Relaxed crystal structures

LaNi2O3(NO2) (I-42m), relaxed in r2SCAN+U:
{"group": "I-42m", "cell": {"a": 4.086, "c": 30.206}, "sites": [["La", "4e", 0, 0, 0.2095], ["Ni", "8i", 0.25, 0.25, 0.4661], ["N", "4e", 0, 0, 0.3693], ["O", "4d", 0, 0.5, 0.25], ["O", "8i", 0.1815, 0.1815, 0.6535], ["O", "8i", 0.2496, 0.2496, 0.0345]]}

LaNi2O3(NO2) (P-1), relaxed in r2SCAN+U:
{"group": "P-1", "cell": {"a": 4.083, "b": 4.09, "c": 13.527, "alpha": 95.46, "beta": 92.98, "gamma": 90.45}, "sites": [["La", "2i", 0.227, 0.2278, 0.4073], ["Ni", "2i", 0.2345, 0.4737, 0.9168], ["Ni", "2i", 0.2656, 0.0202, 0.0732], ["N", "2i", 0.1902, 0.4375, 0.7631], ["O", "2i", 0.0502, 0.7152, 0.2837], ["O", "2i", 0.2343, 0.9744, 0.9224], ["O", "2i", 0.2524, 0.7527, 0.4997], ["O", "2i", 0.2624, 0.5201, 0.0718], ["O", "2i", 0.3179, 0.6508, 0.7143]]}

LaNi2O3(NO2) (C2/m), relaxed in r2SCAN+U:
{"group": "C2/m", "cell": {"a": 5.832, "b": 5.812, "c": 26.336, "beta": 90.59}, "sites": [["La", "4i", 0.0071, 0, 0.2201], ["La", "4i", 0.4808, 0, 0.6836], ["Ni", "2a", 0, 0, 0], ["Ni", "2b", 0, 0.5, 0], ["Ni", "4i", 0.4954, 0, 0.8435], ["Ni", "8j", 0.2471, 0.2506, 0.9172], ["N", "4i", 0.0874, 0, 0.5995], ["N", "4i", 0.4599, 0, 0.5187], ["O", "4e", 0.25, 0.25, 0], ["O", "4i", 0.0027, 0, 0.0713], ["O", "4i", 0.0278, 0, 0.4383], ["O", "4i", 0.4969, 0, 0.9207], ["O", "8j", 0.1552, 0.186, 0.6214], ["O", "8j", 0.2422, 0.2511, 0.7304], ["O", "8j", 0.2444, 0.25, 0.8417]]}

LaNi2O3(NO2) (P-1), relaxed in r2SCAN+U:
{"group": "P-1", "cell": {"a": 4.088, "b": 4.08, "c": 52.948, "alpha": 88.19, "beta": 90.46, "gamma": 89.81}, "sites": [["Ni", "2i", 0.2522, 0.9917, 0.0202], ["Ni", "2i", 0.7521, 0.4917, 0.0203], ["O", "2i", 0.7522, 0.9916, 0.0204], ["O", "2i", 0.2521, 0.4919, 0.0198], ["Ni", "2i", 0.7566, 0.975, 0.0609], ["Ni", "2i", 0.2564, 0.4751, 0.0607], ["O", "2i", 0.2564, 0.9754, 0.06], ["O", "2i", 0.7563, 0.4753, 0.0601], ["Ni", "2i", 0.2619, 0.9578, 0.1028], ["Ni", "2i", 0.7606, 0.4578, 0.1028], ["O", "2i", 0.7613, 0.9583, 0.1015], ["O", "2i", 0.2601, 0.4596, 0.0984], ["Ni", "2i", 0.7679, 0.9426, 0.1398], ["O", "2i", 0.2771, 0.9422, 0.1409], ["O", "2i", 0.7627, 0.4422, 0.1412], ["La", "2i", 0.2423, 0.4286, 0.1719], ["O", "2i", 0.8336, 0.9294, 0.1739], ["Ni", "2i", 0.7648, 0.9146, 0.2085], ["O", "2i", 0.2774, 0.914, 0.2103], ["O", "2i", 0.7713, 0.4143, 0.2095], ["La", "2i", 0.2729, 0.4006, 0.2442], ["O", "2i", 0.2754, 0.8888, 0.2682], ["O", "2i", 0.7736, 0.3911, 0.2679], ["La", "2i", 0.7855, 0.889, 0.2917], ["O", "2i", 0.9231, 0.3864, 0.3227], ["O", "2i", 0.2984, 1.0118, 0.3228], ["N", "2i", 0.1771, 0.2602, 0.3338], ["O", "2i", 0.2892, 0.3637, 0.3528], ["N", "2i", 0.8021, 0.8654, 0.3747], ["N", "2i", 0.7225, 0.7767, 0.3933], ["O", "2i", 0.235, 0.2784, 0.4152], ["N", "2i", 0.3474, 0.3809, 0.4342], ["O", "2i", 0.6014, 0.2542, 0.4453], ["O", "2i", 0.2262, 0.6289, 0.4454], ["La", "2i", 0.7401, 0.7521, 0.4764], ["O", "2i", 0.2479, 0.7522, 0.5]]}

La2O2(N2)(NO3)2 (C2/m), relaxed in r2SCAN+U:
{"group": "C2/m", "cell": {"a": 5.898, "b": 5.818, "c": 12.348, "beta": 102.73}, "sites": [["La", "4i", 0.2111, 0, 0.8978], ["N", "4i", 0.0606, 0, 0.5405], ["N", "4i", 0.4843, 0, 0.2847], ["O", "4g", 0, 0.2476, 0], ["O", "4i", 0.4078, 0, 0.3666], ["O", "8j", 0.0296, 0.3142, 0.2371]]}

LaNi2O3(NO2) (P-1), relaxed in r2SCAN+U:
{"group": "P-1", "cell": {"a": 4.126, "b": 4.153, "c": 52.774, "alpha": 88.83, "beta": 91.6, "gamma": 89.66}, "sites": [["Ni", "1a", 0, 0, 0], ["Ni", "1e", 0.5, 0.5, 0], ["O", "1d", 0.5, 0, 0], ["O", "1c", 0, 0.5, 0], ["Ni", "2i", 0.5148, 0.989, 0.0399], ["Ni", "2i", 0.0149, 0.4891, 0.0399], ["O", "2i", 0.0148, 0.9891, 0.0398], ["O", "2i", 0.5152, 0.4887, 0.0401], ["Ni", "2i", 0.0293, 0.9785, 0.08], ["Ni", "2i", 0.5287, 0.4791, 0.0794], ["O", "2i", 0.5294, 0.9783, 0.0796], ["O", "2i", 0.0296, 0.4784, 0.0797], ["Ni", "2i", 0.5456, 0.9642, 0.1209], ["Ni", "2i", 0.048, 0.4662, 0.1209], ["O", "2i", 0.045, 0.9668, 0.1193], ["O", "2i", 0.544, 0.4679, 0.1165], ["Ni", "2i", 0.0589, 0.956, 0.1576], ["O", "2i", 0.5575, 0.9587, 0.1584], ["O", "2i", 0.0559, 0.4576, 0.1584], ["La", "2i", 0.5694, 0.4487, 0.1886], ["O", "2i", 0.5777, 0.9401, 0.2132], ["O", "2i", 0.075, 0.4421, 0.2134], ["La", "2i", 0.0944, 0.9443, 0.2364], ["O", "2i", 0.2437, 0.4429, 0.2674], ["O", "2i", 0.6135, 0.0717, 0.2676], ["N", "2i", 0.499, 0.3211, 0.2784], ["O", "2i", 0.6194, 0.4299, 0.2972], ["N", "2i", 0.1367, 0.9337, 0.3183], ["N", "2i", 0.0616, 0.8457, 0.3369], ["O", "2i", 0.5783, 0.353, 0.3581], ["N", "2i", 0.7083, 0.4561, 0.3767], ["O", "2i", 0.9669, 0.3331, 0.3869], ["O", "2i", 0.5991, 0.705, 0.3882], ["La", "2i", 0.12, 0.8297, 0.4181], ["O", "2i", 0.1387, 0.3296, 0.4401], ["O", "2i", 0.6388, 0.8308, 0.4432], ["La", "2i", 0.6523, 0.3363, 0.4647], ["O", "2i", 0.1441, 0.4145, 0.4954]]}

LaNi2O3(NO2) (P-1), relaxed in r2SCAN+U:
{"group": "P-1", "cell": {"a": 4.272, "b": 4.261, "c": 13.063, "alpha": 94.21, "beta": 92.69, "gamma": 89.96}, "sites": [["Ni", "2i", 0.2509, 0.2511, 0.0001], ["O", "2i", 0.2493, 0.7521, 0.0035], ["Ni", "2i", 0.2714, 0.7858, 0.1544], ["O", "2i", 0.2754, 0.2921, 0.1598], ["O", "2i", 0.7669, 0.7829, 0.1591], ["La", "2i", 0.7865, 0.2986, 0.2325], ["O", "2i", 1.2156, 0.895, 0.3184], ["O", "2i", 0.5493, 0.6072, 0.3919], ["N", "2i", 0.3356, 0.7977, 0.4033]]}

LaNi2O3(NO2) (P1), relaxed in r2SCAN+U:
{"group": "P1", "cell": {"a": 4.181, "b": 4.179, "c": 51.959, "alpha": 90.26, "beta": 89.94, "gamma": 89.46}, "sites": [["Ni", "1a", 0, 0, 0], ["Ni", "1a", 0.5, 0.5, 0], ["O", "1a", 0.5, 0, -0.0001], ["O", "1a", 0, 0.5, -0.0001], ["Ni", "1a", 0.4986, 0.0031, 0.0403], ["Ni", "1a", -0.0014, 0.5031, 0.0403], ["O", "1a", -0.0014, 0.0031, 0.0402], ["O", "1a", 0.4985, 0.5031, 0.0401], ["Ni", "1a", 0.5014, -0.0031, 0.9597], ["Ni", "1a", 0.0014, 0.4969, 0.9597], ["O", "1a", 0.0013, -0.0031, 0.9596], ["O", "1a", 0.5014, 0.4969, 0.9597], ["Ni", "1a", -0.0028, 0.0064, 0.0804], ["Ni", "1a", 0.4971, 0.5062, 0.0806], ["O", "1a", 0.4973, 0.0062, 0.0805], ["O", "1a", -0.003, 0.5062, 0.0805], ["Ni", "1a", 0.0028, -0.0064, 0.9196], ["Ni", "1a", 0.5029, 0.4939, 0.9193], ["O", "1a", 0.5027, -0.0062, 0.9194], ["O", "1a", 0.0029, 0.4938, 0.9194], ["Ni", "1a", 0.4962, 0.009, 0.1208], ["Ni", "1a", -0.0044, 0.5102, 0.1208], ["O", "1a", -0.0036, 0.0095, 0.1211], ["O", "1a", 0.4953, 0.5092, 0.12], ["Ni", "1a", 0.5039, -0.009, 0.8792], ["Ni", "1a", 0.0044, 0.4899, 0.8792], ["O", "1a", 0.0036, -0.0095, 0.8787], ["O", "1a", 0.5046, 0.4909, 0.8798], ["Ni", "1a", -0.0045, 0.0142, 0.1595], ["O", "1a", 0.4992, 0.0101, 0.1615], ["O", "1a", -0.0075, 0.5173, 0.1615], ["Ni", "1a", 0.0045, -0.0142, 0.8404], ["O", "1a", 0.5013, -0.0101, 0.8384], ["O", "1a", 0.0073, 0.4831, 0.8383], ["La", "1a", 0.4919, 0.5109, 0.1814], ["La", "1a", 0.5075, 0.4889, 0.8188], ["O", "1a", 0.0684, 0.0887, 0.2016], ["N", "1a", 0.9699, 0.9839, 0.2237], ["O", "1a", 0.7599, 0.7819, 0.2222], ["O", "1a", 0.9331, 0.9127, 0.7976], ["N", "1a", 0.0317, 0.023, 0.7757], ["O", "1a", 0.2444, 0.2223, 0.7775], ["O", "1a", 0.3632, 0.4087, 0.2497], ["N", "1a", 0.4976, 0.5118, 0.2682], ["O", "1a", 0.7528, 0.3901, 0.2773], ["O", "1a", 0.3903, 0.7606, 0.2807], ["La", "1a", 0.9005, 0.8867, 0.3103], ["O", "1a", 0.9192, 0.3947, 0.3304], ["O", "1a", 0.4139, 0.8967, 0.3373], ["La", "1a", 0.4068, 0.3963, 0.3575], ["O", "1a", 0.9202, 0.3921, 0.3869], ["La", "1a", 0.9145, 0.9091, 0.4169], ["O", "1a", 0.4127, 0.9033, 0.4369], ["O", "1a", 0.9143, 0.3985, 0.4436], ["La", "1a", 0.4212, 0.4193, 0.4641], ["O", "1a", 0.545, 0.9311, 0.4934], ["O", "1a", 0.9157, 0.5688, 0.4965], ["N", "1a", 0.7944, 0.8252, 0.5058], ["O", "1a", 0.8964, 0.9597, 0.5243], ["N", "1a", 0.4116, 0.4677, 0.5458], ["N", "1a", 0.3256, 0.3866, 0.5645], ["O", "1a", 0.8348, 0.8966, 0.5855], ["N", "1a", -0.0513, 0.0161, 0.6043], ["O", "1a", 0.1999, 0.9021, 0.6154], ["O", "1a", 0.8318, 0.269, 0.615], ["La", "1a", 0.3367, 0.4095, 0.6464], ["O", "1a", 0.8423, 0.4237, 0.6693], ["O", "1a", 0.3483, 0.9219, 0.6702], ["La", "1a", 0.848, 0.9206, 0.6933], ["O", "1a", 0.0678, 0.3787, 0.721], ["N", "1a", 0.3623, 0.4346, 0.7217], ["O", "1a", 0.4217, 0.7251, 0.7252]]}

LaNi2O3(NO2) (P-1), relaxed in r2SCAN+U:
{"group": "P-1", "cell": {"a": 4.158, "b": 4.18, "c": 52.114, "alpha": 88.16, "beta": 91.13, "gamma": 89.83}, "sites": [["Ni", "1a", 0, 0, 0], ["Ni", "1e", 0.5, 0.5, 0], ["O", "1d", 0.5, 0, 0], ["O", "1c", 0, 0.5, 0], ["Ni", "2i", 0.5108, -0.0153, 0.0402], ["Ni", "2i", 0.0109, 0.4847, 0.0402], ["O", "2i", 0.0108, -0.0154, 0.0403], ["O", "2i", 0.5109, 0.4847, 0.0402], ["Ni", "2i", 0.0215, -0.0305, 0.0803], ["Ni", "2i", 0.522, 0.4693, 0.0806], ["O", "2i", 0.5216, -0.0306, 0.0805], ["O", "2i", 0.022, 0.4693, 0.0805], ["Ni", "2i", 0.5313, -0.0461, 0.1207], ["Ni", "2i", 0.0334, 0.4543, 0.1207], ["O", "2i", 0.0316, -0.0464, 0.1212], ["O", "2i", 0.5334, 0.4545, 0.12], ["Ni", "2i", 0.0369, -0.0604, 0.1595], ["O", "2i", 0.5346, -0.0617, 0.1613], ["O", "2i", 0.0471, 0.4385, 0.1615], ["La", "2i", 0.5599, 0.4304, 0.1813], ["O", "2i", 1.0152, 0.9242, 0.2026], ["O", "2i", 0.7045, 0.9149, 0.2165], ["La", "2i", 0.1897, 0.9034, 0.2473], ["O", "2i", 0.7005, 0.8936, 0.273], ["O", "2i", 0.1995, 0.3936, 0.2681], ["La", "2i", 0.7175, 0.3927, 0.2941], ["O", "2i", 0.8712, 0.8791, 0.3263], ["O", "2i", 0.2349, 0.5107, 0.324], ["N", "2i", 0.1282, 0.755, 0.336], ["O", "2i", 0.2613, 0.8522, 0.3548], ["N", "2i", 0.7729, 0.3567, 0.3761], ["N", "2i", 0.696, 0.2658, 0.3948], ["O", "2i", 0.2102, 0.7661, 0.416], ["N", "2i", 0.3319, 0.8758, 0.4347], ["O", "2i", 0.5867, 0.7563, 0.4457], ["O", "2i", 0.2199, 0.1241, 0.4455], ["La", "2i", 0.7353, 0.2509, 0.4765], ["O", "2i", 0.2473, 0.2524, 0.5]]}

LaNi2O3(NO2) (P1), relaxed in r2SCAN+U:
{"group": "P1", "cell": {"a": 4.197, "b": 4.201, "c": 51.179, "alpha": 90.43, "beta": 88.42, "gamma": 89.33}, "sites": [["Ni", "1a", 0, 0, 0], ["Ni", "1a", 0.5, 0.5, 0], ["O", "1a", 0.5, 0, -0.0001], ["O", "1a", 0, 0.5, -0.0001], ["Ni", "1a", 0.4871, 0.0031, 0.0408], ["Ni", "1a", -0.0129, 0.5031, 0.0408], ["O", "1a", -0.0129, 0.0031, 0.0408], ["O", "1a", 0.4872, 0.503, 0.0407], ["Ni", "1a", 0.5129, -0.0031, 0.9592], ["Ni", "1a", 0.0129, 0.4969, 0.9592], ["O", "1a", 0.013, -0.0031, 0.9591], ["O", "1a", 0.5129, 0.4969, 0.9592], ["Ni", "1a", -0.0257, 0.0061, 0.0815], ["Ni", "1a", 0.4741, 0.5062, 0.0817], ["O", "1a", 0.4742, 0.0061, 0.0815], ["O", "1a", -0.0257, 0.5062, 0.0815], ["Ni", "1a", 0.0256, -0.0062, 0.9186], ["Ni", "1a", 0.526, 0.4939, 0.9183], ["O", "1a", 0.5259, -0.0061, 0.9184], ["O", "1a", 0.0259, 0.4937, 0.9184], ["Ni", "1a", 0.4616, 0.0092, 0.1221], ["Ni", "1a", -0.0387, 0.5092, 0.1221], ["O", "1a", -0.0389, 0.0094, 0.1229], ["O", "1a", 0.4616, 0.509, 0.1219], ["Ni", "1a", 0.5379, -0.009, 0.8777], ["Ni", "1a", 0.039, 0.4903, 0.8777], ["O", "1a", 0.0387, -0.01, 0.8772], ["O", "1a", 0.5387, 0.4913, 0.8782], ["Ni", "1a", -0.0513, 0.0128, 0.1627], ["O", "1a", 0.4488, 0.0124, 0.1626], ["O", "1a", -0.052, 0.5131, 0.1626], ["Ni", "1a", 0.0494, -0.0135, 0.8384], ["O", "1a", 0.547, -0.0105, 0.8364], ["O", "1a", 0.054, 0.4822, 0.8364], ["La", "1a", 0.4414, 0.5136, 0.1809], ["La", "1a", 0.5609, 0.4882, 0.8167], ["O", "1a", 0.9377, 1.0202, 0.2043], ["La", "1a", 0.9162, 1.017, 0.2467], ["O", "1a", 0.4061, 1.0186, 0.2694], ["O", "1a", 0.9081, 0.5166, 0.2694], ["La", "1a", 0.4107, 0.5315, 0.2933], ["O", "1a", 0.5389, 1.0391, 0.3244], ["O", "1a", 0.9051, 0.6728, 0.3244], ["N", "1a", 0.7885, 0.9271, 0.3353], ["O", "1a", 0.9018, 1.0484, 0.354], ["N", "1a", 0.4036, 0.5595, 0.3754], ["N", "1a", 0.3136, 0.4777, 0.3944], ["O", "1a", 0.8149, 0.9889, 0.4157], ["N", "1a", -0.0724, 0.1075, 0.4347], ["O", "1a", 0.1762, 0.9938, 0.4455], ["O", "1a", 0.8102, 0.3604, 0.4457], ["La", "1a", 0.305, 0.4995, 0.4771], ["O", "1a", 0.8058, 0.5136, 0.501], ["O", "1a", 0.3095, 1.0147, 0.5004], ["La", "1a", 0.7987, 1.0098, 0.5244], ["O", "1a", -0.01, 0.4413, 0.5564], ["N", "1a", 0.2811, 0.4979, 0.5532], ["O", "1a", 0.3392, 0.7906, 0.553], ["O", "1a", 1.1665, 0.788, 0.6111], ["N", "1a", 0.2246, 0.0806, 0.6109], ["O", "1a", 0.5153, 0.1378, 0.6076], ["La", "1a", 0.7075, 0.5671, 0.6399], ["O", "1a", 0.1966, 0.5624, 0.6637], ["O", "1a", 0.7004, 0.0633, 0.6631], ["La", "1a", 0.2013, 0.0777, 0.6872], ["O", "1a", 0.3326, 0.5857, 0.7184], ["O", "1a", 0.6983, 0.2193, 0.7182], ["N", "1a", 0.5833, 0.4743, 0.729], ["O", "1a", 0.7014, 0.598, 0.7475], ["N", "1a", 0.1016, 0.0109, 0.7735], ["O", "1a", 0.3062, 0.216, 0.7753], ["O", "1a", 0.9917, 0.9081, 0.7957]]}

LaNi2O3(NO2) (P21), relaxed in r2SCAN+U:
{"group": "P2_1", "cell": {"a": 4.246, "b": 4.233, "c": 23.653, "beta": 93.05}, "sites": [["La", "2a", 0.1877, 0, 0.2817], ["La", "2a", 0.2426, 0.008, 0.9528], ["Ni", "2a", 0.2223, 0.4981, 0.4123], ["Ni", "2a", 0.2501, 0.9979, 0.4992], ["Ni", "2a", 0.2764, 0.4974, 0.5877], ["Ni", "2a", 0.3043, 0.9972, 0.6721], ["N", "2a", 0.1648, 0.1078, 0.1202], ["N", "2a", 0.2024, 0.099, 0.7941], ["O", "2a", 0.1903, 0.4988, 0.3235], ["O", "2a", 0.2236, 0.9981, 0.4132], ["O", "2a", 0.218, 0.0486, 0.1705], ["O", "2a", 0.2428, 0.5057, 0.0006], ["O", "2a", 0.25, 0.4979, 0.5], ["O", "2a", 0.2658, 0.0541, 0.8443], ["O", "2a", 0.2772, 0.9976, 0.5883], ["O", "2a", 0.3024, 0.4938, 0.6769], ["O", "2a", 0.3452, 0.9771, 0.0856], ["O", "2a", 0.3845, 0.9577, 0.7604]]}
